Relaxed structures: P4/mmm FeNi(101) on Pm-3m TmTl(111)

2 cells of FeNi(101) on 1 of TmTl(111), with [1-1-1] along [10-1]; the film is strained by +5.0% and +4.9% in the plane and −5.4% along its normal. The learned potential PET-MAD placed the film on the substrate, for up to three pairs of terminations. DFT then relaxed up to 6 Å on each side of the interface, with the rest of the substrate held and the rest of the film rigid, and the same atoms of each slab alone.

The interface (12 Fe, 12 Ni, 6 Tl and 6 Tm atoms), relaxed in r2SCAN+rVV10:
36
Lattice="5.243 0 0 -2.6215 4.5405 0 0 0 38.4" pbc="T T F"
Tm 0.002 0.001 7.491
Tl 0.002 3.027 8.014
Tm 2.622 1.512 9.409
Tl 0.001 0.001 10.608
Tm -0.001 3.025 11.62
Tl 2.621 1.514 12.776
Tm 0 0 13.846
Tl 0.005 3.033 14.986
Tm 2.64 1.52 15.95
Tl 0.03 0.014 17.065
Tm 0.051 3.05 18.627
Tl 2.637 1.52 18.907
Ni 1.221 2.235 21.029
Ni -0.071 4.468 21.03
Fe 2.547 4.489 20.98
Fe 3.896 2.243 21.16
Fe 1.231 0.704 22.966
Ni 3.876 0.701 23.02
Fe -0.026 3.001 23.019
Ni 2.555 2.993 23.02
Ni -0.036 1.484 24.987
Fe 2.569 1.476 24.962
Fe 1.268 3.749 24.992
Ni -1.347 3.755 24.987
Fe 0.029 0.005 26.96
Ni 2.65 0.005 26.96
Fe -1.282 2.275 26.96
Ni 1.339 2.275 26.96
Fe 1.338 0.76 28.89
Ni 3.959 0.76 28.89
Fe 0.027 3.031 28.89
Ni 2.649 3.031 28.89
Ni 0.026 1.516 30.82
Fe 2.647 1.516 30.82
Ni -1.285 3.787 30.82
Fe 1.337 3.787 30.82

The strained slab of P4/mmm FeNi(101) alone (12 Fe and 12 Ni atoms), relaxed in r2SCAN+rVV10:
24
Lattice="5.243 0 0 -2.6215 4.5405 0 0 0 23.04" pbc="T T F"
Ni 1.198 2.201 6.599
Fe 3.783 2.18 6.602
Ni -0.113 4.472 6.599
Fe 2.472 4.451 6.602
Fe 1.256 0.73 8.518
Ni 3.884 0.734 8.531
Fe -0.055 3 8.518
Ni 2.573 3.004 8.531
Ni -0.074 1.482 10.511
Fe 2.537 1.477 10.498
Fe 1.226 3.747 10.498
Ni -1.385 3.752 10.511
Ni 1.276 2.257 12.485
Fe 3.897 2.257 12.485
Ni -0.035 4.528 12.485
Fe 2.587 4.528 12.485
Fe 1.274 0.743 14.415
Ni 3.896 0.743 14.415
Fe -0.036 3.013 14.415
Ni 2.585 3.013 14.415
Ni -0.038 1.499 16.345
Fe 2.584 1.499 16.345
Ni -1.349 3.769 16.345
Fe 1.273 3.769 16.345

The interface (12 Fe, 12 Ni, 6 Tl and 6 Tm atoms), relaxed in r2SCAN+rVV10:
36
Lattice="5.243 0 0 -2.6215 4.5405 0 0 0 38.4" pbc="T T F"
Tl 0.002 3.034 7.415
Tm 2.623 1.516 8.356
Tl 5.239 0 9.264
Tm -0.003 3.026 10.613
Tl 2.622 1.516 11.681
Tm 0 0 12.81
Tl 0 3.027 13.88
Tm 2.605 1.521 15.098
Tl 5.232 0.011 15.889
Tm -0.062 3.03 17.289
Tl 2.546 1.517 18.401
Tm 5.162 0 18.926
Fe 1.183 2.262 20.836
Ni 3.867 2.26 20.802
Fe -0.101 4.484 20.829
Ni 2.522 4.51 21.217
Ni -0.09 3.001 22.847
Ni 1.279 0.764 22.932
Fe 3.803 0.762 22.933
Fe 2.541 2.949 22.935
Fe -0.069 1.501 24.863
Ni 2.559 1.501 24.924
Fe -1.376 3.766 24.861
Ni 1.238 3.764 24.879
Fe 2.596 0.001 26.862
Ni 5.217 0.001 26.862
Fe 1.285 2.272 26.862
Ni 3.906 2.272 26.862
Ni 1.284 0.757 28.792
Fe 3.905 0.757 28.792
Ni -0.027 3.027 28.792
Fe 2.594 3.027 28.792
Fe -0.029 1.513 30.722
Ni 2.593 1.513 30.722
Fe -1.339 3.783 30.722
Ni 1.282 3.783 30.722
